Relaxed structures: C2/c Nb2O5(100) on I-42d AgAlTe2(101)

3 cells of Nb2O5(100) on 2 of AgAlTe2(101), with [01-1] along [11-1]; the film is strained by +4.8% and +1.5% in the plane and −2.2% along its normal. The learned potential PET-MAD placed the film on the substrate, for up to three pairs of terminations. DFT then relaxed up to 6 Å on each side of the interface, with the rest of the substrate held and the rest of the film rigid, and the same atoms of each slab alone.

The strained slab of C2/c Nb2O5(100) alone (36 Nb and 90 O atoms), relaxed in r2SCAN+rVV10:
126
Lattice="-3.1689 6.7986 0 -9.5066 -6.7986 0 0 0 30.24" pbc="T T F"
O -9.735 -3.614 6.526
O -2.341 -1.348 6.526
O -7.622 0.918 6.526
O -7.142 -4.875 6.585
O -5.029 -0.342 6.585
O -2.917 4.19 6.585
O -6.141 -2.518 7.159
Nb -10.829 -2.058 7.237
O -11.423 -0.252 7.159
Nb -3.435 0.208 7.237
O -4.029 2.014 7.159
Nb -8.716 2.474 7.237
Nb -9.171 -5.262 7.273
O -8.764 -1.363 7.311
Nb -7.058 -0.73 7.273
O -1.37 0.904 7.311
O -6.651 3.17 7.311
Nb -4.946 3.803 7.272
O -8.845 -4.775 9.074
O -10.941 -2.536 9.06
O -3.547 -0.27 9.06
O -6.732 -0.242 9.074
O -8.828 1.996 9.06
O -4.619 4.29 9.074
O -5.653 -2.48 10.417
O -8.508 -1.826 10.4
O -10.934 -0.214 10.417
O -1.114 0.44 10.4
O -3.54 2.052 10.417
O -6.395 2.706 10.4
Nb -8.671 -5.51 10.816
Nb -10.221 -2.123 10.786
Nb -6.559 -0.978 10.816
Nb -2.827 0.143 10.786
Nb -8.108 2.409 10.786
Nb -4.446 3.554 10.816
O -7.21 -4.459 11.554
O -10.096 -3.93 11.563
O -2.702 -1.664 11.563
O -5.097 0.074 11.554
O -7.983 0.602 11.563
O -2.985 4.606 11.554
O -9.286 -6.276 12.644
O -7.174 -1.744 12.644
O -5.061 2.788 12.644
O -10.065 -1.228 12.658
O -2.671 1.038 12.658
O -7.953 3.305 12.658
Nb -7.061 -3.56 13.417
Nb -8.611 -0.18 13.405
Nb -4.948 0.973 13.417
Nb -1.217 2.087 13.405
Nb -6.498 4.353 13.405
Nb -2.835 5.505 13.417
O -8.771 -3.82 13.81
O -4.249 -0.946 13.795
O -6.658 0.713 13.81
O -9.53 1.32 13.795
O -2.136 3.586 13.795
O -4.545 5.245 13.81
O -6.275 -3.131 15.128
O -8.376 -0.962 15.119
O -11.557 -0.864 15.128
O -0.982 1.305 15.119
O -4.163 1.402 15.128
O -6.263 3.571 15.119
O -7.992 -4.799 16.436
O -5.88 -0.267 16.436
O -3.767 4.265 16.436
O -10.397 -3.141 16.451
O -3.003 -0.875 16.451
O -8.284 1.391 16.451
Nb -9.701 -5.063 16.828
Nb -6.04 -3.911 16.843
Nb -11.322 -1.645 16.843
Nb -7.589 -0.53 16.828
Nb -3.928 0.621 16.843
Nb -5.476 4.002 16.828
O -4.583 -2.862 17.591
O -7.476 -2.342 17.599
O -9.865 -0.595 17.591
O -2.471 1.671 17.591
O -5.363 2.19 17.599
O -3.251 6.723 17.599
O -6.65 -4.688 18.677
O -9.542 -4.172 18.691
O -4.538 -0.156 18.677
O -7.429 0.36 18.691
O -2.425 4.377 18.677
O -5.317 4.893 18.691
Nb -8.095 -3.104 19.423
Nb -4.437 -1.967 19.449
Nb -9.719 0.299 19.449
Nb -5.982 1.429 19.423
Nb -2.325 2.565 19.449
Nb -3.869 5.961 19.423
O -6.143 -2.255 19.847
O -9.002 -1.61 19.83
O -11.425 0.011 19.847
O -1.608 0.656 19.83
O -4.031 2.277 19.847
O -6.889 2.922 19.83
O -7.917 -3.834 21.174
O -3.717 -1.563 21.187
O -8.999 0.703 21.187
O -5.804 0.698 21.174
O -1.605 2.969 21.187
O -3.692 5.23 21.174
Nb -7.596 -3.362 22.971
O -5.888 -2.721 22.975
Nb -3.823 -2.034 23.003
O -11.169 -0.455 22.975
Nb -9.105 0.232 23.003
Nb -5.483 1.17 22.971
O -3.775 1.811 22.975
Nb -1.71 2.498 23.003
Nb -3.371 5.703 22.971
O -8.505 -1.564 23.098
O -1.111 0.703 23.098
O -6.392 2.969 23.098
O -7.027 -5.005 23.719
O -9.617 -3.736 23.66
O -2.223 -1.47 23.66
O -4.915 -0.473 23.719
O -7.505 0.796 23.66
O -2.802 4.059 23.719

The interface (16 Ag, 16 Al, 36 Nb, 90 O and 32 Te atoms), relaxed in r2SCAN+rVV10:
190
Lattice="-3.1689 6.7986 0 -9.5066 -6.7986 0 0 0 53.76" pbc="T T F"
Te -11.02 1.178 6.694
Te -4.682 1.178 6.694
Te -7.873 -1.415 7.652
Te -4.704 5.383 7.652
Al -6.754 -3.708 7.946
Al -3.585 3.091 7.946
Al -9.503 -6.289 8.571
Al -6.334 0.51 8.571
Te -7.792 2.64 9.3
Te -1.454 2.64 9.3
Ag -9.36 -1.937 9.949
Ag -3.022 -1.937 9.949
Te -11.242 -0.021 10.721
Te -4.904 -0.021 10.721
Ag -9.527 2.061 11.399
Ag -3.189 2.061 11.399
Te -7.922 -2.596 12.242
Te -4.753 4.203 12.242
Al -6.338 -0.587 12.829
Al -3.169 6.212 12.829
Te -7.794 1.482 13.53
Te -1.456 1.482 13.53
Al -9.507 -3.247 14.231
Al -6.338 3.551 14.231
Te -11.091 -1.238 14.818
Te -4.753 -1.238 14.818
Ag -9.507 0.89 15.633
Ag -3.169 0.89 15.633
Te -8.051 -3.839 16.334
Te -4.882 2.959 16.334
Ag -6.338 -1.77 17.035
Ag -3.169 5.028 17.035
Te -7.922 0.359 17.849
Te -1.584 0.359 17.849
Al -9.507 -4.431 18.436
Al -6.338 2.368 18.436
Te -10.963 -2.362 19.137
Te -4.625 -2.362 19.137
Al -9.507 -0.293 19.838
Al -3.169 -0.293 19.838
Te -7.922 -5.083 20.425
Te -4.753 1.716 20.425
Ag -6.338 -2.954 21.24
Ag -3.169 3.845 21.24
Te -8.051 -0.885 21.941
Te -1.713 -0.885 21.941
Ag -9.507 -5.615 22.642
Ag -6.338 1.184 22.642
Te -7.89 3.336 23.412
Te -1.567 3.317 23.491
Al -3.072 -1.553 24.083
Al -9.491 -1.457 24.084
Te -4.676 0.455 24.725
Te -10.78 0.752 24.733
Al -3.195 2.523 25.434
Al -6.191 -3.943 25.526
Te -4.617 4.652 26.039
Te -7.926 -2.014 26.16
Ag -0.242 0.344 26.256
Ag -6.493 0.389 26.832
Ag -9.461 -3.814 27.451
Te -7.754 2.755 27.511
Ag -3.914 -1.298 27.567
Te -2.251 1.532 27.621
O -9.444 -3.794 29.842
O -4.709 -0.569 29.75
O -7.304 0.654 29.789
O -5.215 5.269 29.793
O -10.108 1.688 29.876
O -2.658 3.956 29.936
O -5.93 -2.719 30.424
Nb -8.478 2.301 30.382
O -11.208 -0.468 30.524
Nb -3.162 0.089 30.5
Nb -8.896 -5.493 30.621
Nb -10.579 -2.277 30.587
Nb -6.827 -0.944 30.599
O -3.849 1.822 30.591
O -6.413 3.006 30.632
Nb -4.722 3.654 30.607
O -8.54 -1.536 30.692
O -1.121 0.736 30.675
O -3.234 -0.472 32.313
O -8.447 1.802 32.271
O -8.535 -4.966 32.383
O -10.672 -2.787 32.383
O -6.411 -0.438 32.371
O -4.346 4.145 32.395
O -5.345 -2.7 33.694
O -8.196 -2.055 33.678
O -10.614 -0.436 33.689
O -0.799 0.227 33.678
O -3.226 1.843 33.69
O -6.072 2.491 33.677
Nb -2.516 -0.076 34.049
Nb -7.798 2.183 34.009
Nb -8.351 -5.743 34.12
Nb -9.9 -2.347 34.092
Nb -6.239 -1.193 34.11
Nb -4.138 3.337 34.105
O -6.892 -4.685 34.829
O -4.776 -0.146 34.83
O -7.674 0.38 34.836
O -2.669 4.389 34.844
O -5.559 4.929 34.845
O -9.775 -4.15 34.853
O -6.86 -1.963 35.924
O -9.751 -1.447 35.938
O -12.141 0.303 35.924
O -2.357 0.819 35.938
O -4.747 2.569 35.924
O -7.639 3.085 35.938
Nb -6.747 -3.779 36.697
Nb -8.297 -0.399 36.685
Nb -4.634 0.753 36.697
Nb -0.903 1.867 36.685
Nb -6.184 4.133 36.685
Nb -2.521 5.286 36.697
O -8.457 -4.039 37.09
O -3.935 -1.165 37.075
O -6.344 0.493 37.09
O -9.216 1.101 37.075
O -1.822 3.367 37.075
O -4.232 5.026 37.09
O -5.961 -3.35 38.408
O -8.062 -1.181 38.399
O -11.243 -1.084 38.408
O -0.668 1.085 38.399
O -3.849 1.182 38.408
O -5.949 3.351 38.399
O -7.679 -5.019 39.716
O -10.083 -3.361 39.731
O -2.689 -1.095 39.731
O -5.566 -0.486 39.716
O -7.97 1.172 39.731
O -3.454 4.046 39.716
Nb -9.387 -5.282 40.108
Nb -11.008 -1.864 40.123
Nb -7.275 -0.75 40.108
Nb -3.614 0.402 40.123
Nb -8.895 2.668 40.123
Nb -5.162 3.783 40.108
O -7.162 -2.561 40.88
O -9.551 -0.815 40.871
O -12.443 -0.295 40.88
O -2.157 1.451 40.871
O -5.049 1.971 40.88
O -7.438 3.717 40.871
O -9.228 -4.391 41.971
O -4.224 -0.375 41.957
O -7.115 0.141 41.971
O -9.505 1.891 41.957
O -2.111 4.157 41.957
O -5.003 4.673 41.971
Nb -7.781 -3.323 42.703
Nb -4.123 -2.187 42.729
Nb -9.405 0.079 42.729
Nb -5.668 1.209 42.703
Nb -2.011 2.345 42.729
Nb -3.555 5.742 42.703
O -5.83 -2.475 43.127
O -8.688 -1.83 43.11
O -11.111 -0.208 43.127
O -1.294 0.436 43.11
O -3.717 2.058 43.127
O -6.575 2.703 43.11
O -7.603 -4.054 44.454
O -3.404 -1.782 44.467
O -8.685 0.484 44.467
O -5.49 0.479 44.454
O -1.291 2.75 44.467
O -3.378 5.011 44.454
Nb -7.282 -3.581 46.251
O -5.574 -2.941 46.255
Nb -3.509 -2.253 46.283
O -10.856 -0.674 46.255
Nb -8.791 0.013 46.283
Nb -5.169 0.951 46.251
O -3.462 1.592 46.255
Nb -1.397 2.279 46.283
Nb -3.057 5.483 46.251
O -8.191 -1.783 46.378
O -0.797 0.483 46.378
O -6.078 2.749 46.378
O -9.303 -3.955 46.94
O -7.191 0.577 46.94
O -5.078 5.109 46.94
O -4.601 -0.692 46.999
O -9.882 1.574 46.999
O -2.488 3.84 46.999
